Trigonal V3W2 from first principles

V3W2 was derived from V3Mo2 (R-3m; itself a constructed crystal) by replacing Mo by W.

How was it computed?
r2SCAN: meta-GGA DFT (VASP), gave the structure
PBEsol: plane-wave DFT (VASP), relaxed for itself
RPA@r2SCAN: random-phase approximation (VASP), at the r2SCAN geometry
SevenNet-l3i5: machine-learned potential, relaxed for itself

Computing times, on virtual CPUs of a shared Intel Xeon server
Method | k-points | One run
r2SCAN (VASP) | 10×10×10 | not given
r2SCAN (GPAW) | 10×10×10 | 4.2 min on 8 CPUs
PBEsol (VASP) | 10×10×10 | not given
LAK (VASP) | 10×10×10 | not given
RPA@r2SCAN (VASP) | n/a | not given
SevenNet-l3i5 | n/a | under 1 s on 1 CPU
One run is the wall time to compute the 5-atom cell from scratch, at fixed geometry with those k-points, plus any analysis of its bands, orbitals and charges, which differs between methods. The RPA's time for a cell covers about twenty starts of its program, on the primitive cell and several k-meshes, which count as one run.

The RPA's numerical error is about 5 meV per atom in a crystal with a clear gap and 15 in one without, or at times three times that, so it doesn't resolve smaller differences. The density of states is a broadened average over interpolated bands, and can be 20% or more from the value at the Fermi level itself.

Where are the atoms?
The crystal is trigonal (R-3m). Its primitive cell in fractional coordinates:
a, b, c = 5.113, 5.113, 5.113 Å; α, β, γ = 49.74°, 49.74°, 49.74°
V 0 0 0
V 0.2007 0.2007 0.2007
V 0.7993 0.7993 0.7993
W 0.4009 0.4009 0.4009
W 0.5991 0.5991 0.5991

What is known of its stability?
At 0 K, SevenNet-l3i5 finds no imaginary vibration in a supercell of 40 atoms.

What does the calculation predict?
Formation energy (eV/atom): r2SCAN gives −0.073, PBEsol gives −0.072, RPA@r2SCAN gives −0.046, SevenNet-l3i5 gives −0.117
Volume per atom (Å³): r2SCAN gives 14.32, PBEsol gives 14.02, SevenNet-l3i5 gives 14.45
Bulk modulus (GPa): SevenNet-l3i5 gives 226
Density of states at E_F (states/eV per atom): r2SCAN gives 1.05, PBEsol gives 1.06

It has no band gap in r2SCAN, and the states at the Fermi level are mainly V d.